Relaxed surfaces of NiZr2Te4 (Pm)

Miller indices refer to the conventional cell with roughly a = 28.6 Å, b = 4.1 Å, c = 7.1 Å, beta = 90.1°. A slab's termination, or an adsorbate's site, needn't be the most stable one. Unless it was free, the lattice is the bulk crystal's, which may come from another functional.

A (001) slab (16 Ni, 64 Te and 32 Zr atoms), relaxed in RPBE with the first 56 atoms held:
112
Lattice="8.2278 0 0 0 28.4442 0 0 0 25.8685" pbc="T T F"
Te 0 25.725 6.211
Te 4.114 25.725 6.211
Te 0 4.682 6.328
Te 4.114 4.682 6.328
Te 2.057 8.147 6.303
Te 6.171 8.147 6.303
Te 0 11.583 6.318
Te 4.114 11.583 6.318
Te 2.057 22.125 6.347
Te 6.171 22.125 6.347
Te 2.057 1.046 6.37
Te 6.171 1.046 6.37
Te 2.057 15.034 6.379
Te 6.171 15.034 6.379
Te 0 18.515 6.399
Te 4.114 18.515 6.399
Ni 2.057 26.924 7.198
Ni 6.171 26.924 7.198
Ni 2.057 19.73 7.426
Ni 6.171 19.73 7.426
Ni 0 23.364 7.369
Ni 4.114 23.364 7.369
Zr 2.057 3.749 8.147
Zr 6.171 3.749 8.147
Zr 0 7.112 8.107
Zr 4.114 7.112 8.107
Zr 2.057 10.469 8.115
Zr 6.171 10.469 8.115
Zr 0 28.348 8.137
Zr 4.114 28.348 8.137
Zr 0 13.831 8.156
Zr 4.114 13.831 8.156
Zr 2.057 17.204 8.28
Zr 6.171 17.204 8.28
Zr 2.057 24.629 8.328
Zr 6.171 24.629 8.328
Zr 0 20.937 8.435
Zr 4.114 20.937 8.435
Ni 2.057 1.341 9.022
Ni 6.171 1.341 9.022
Te 2.057 5.951 9.938
Te 6.171 5.951 9.938
Te 0 9.338 9.926
Te 4.114 9.338 9.926
Te 2.057 27.195 9.925
Te 6.171 27.195 9.925
Te 0 2.468 10.048
Te 4.114 2.468 10.048
Te 2.057 12.727 9.952
Te 6.171 12.727 9.952
Te 0 16.117 10.027
Te 4.114 16.117 10.027
Te 0 23.432 10.036
Te 4.114 23.432 10.036
Te 2.057 19.645 10.061
Te 6.171 19.645 10.061
Te 0.004 11.466 15.149
Te 4.11 11.466 15.149
Te 2.057 7.949 15.151
Te 6.171 7.955 15.159
Te 2.057 0.885 15.307
Te 0.046 4.427 15.302
Te 4.068 4.427 15.302
Te 2.057 14.988 15.297
Te 6.171 14.983 15.292
Te 4.129 25.665 15.429
Te 8.213 25.665 15.429
Te 6.171 0.903 15.518
Te 4.117 18.488 15.457
Te 8.225 18.488 15.457
Te 2.057 22.08 15.515
Te 6.171 22.081 15.521
Ni 2.057 26.86 16.402
Ni 2.057 19.655 16.536
Ni 6.171 19.659 16.541
Ni 6.171 26.881 16.468
Ni 4.116 23.293 16.577
Ni 8.225 23.293 16.577
Zr 2.057 10.308 16.92
Zr 6.171 10.277 16.917
Zr 0.023 6.89 16.966
Zr 4.091 6.89 16.966
Zr 4.122 13.698 17.006
Zr 8.219 13.698 17.006
Zr 6.171 3.587 17.069
Zr 2.057 3.357 17.199
Zr 2.057 17.087 17.275
Zr 6.171 17.098 17.276
Zr 0.104 28.353 17.322
Zr 4.01 28.353 17.322
Zr 2.057 24.543 17.526
Zr 0.001 20.841 17.588
Zr 4.112 20.841 17.588
Zr 6.171 24.568 17.555
Ni 6.171 1.248 18.138
Te 4.118 9.191 18.732
Te 8.223 9.191 18.732
Ni 2.057 1.177 18.8
Te 2.057 5.79 18.81
Te 6.171 5.829 18.829
Te 2.057 12.557 18.774
Te 6.171 12.562 18.77
Te 0.002 15.929 18.971
Te 4.112 15.929 18.971
Te 2.057 27.068 19.144
Te 6.171 27.182 19.078
Te 4.165 2.458 19.16
Te 8.177 2.458 19.16
Te 2.057 19.483 19.153
Te 6.171 19.479 19.155
Te 0 23.317 19.225
Te 4.114 23.317 19.225
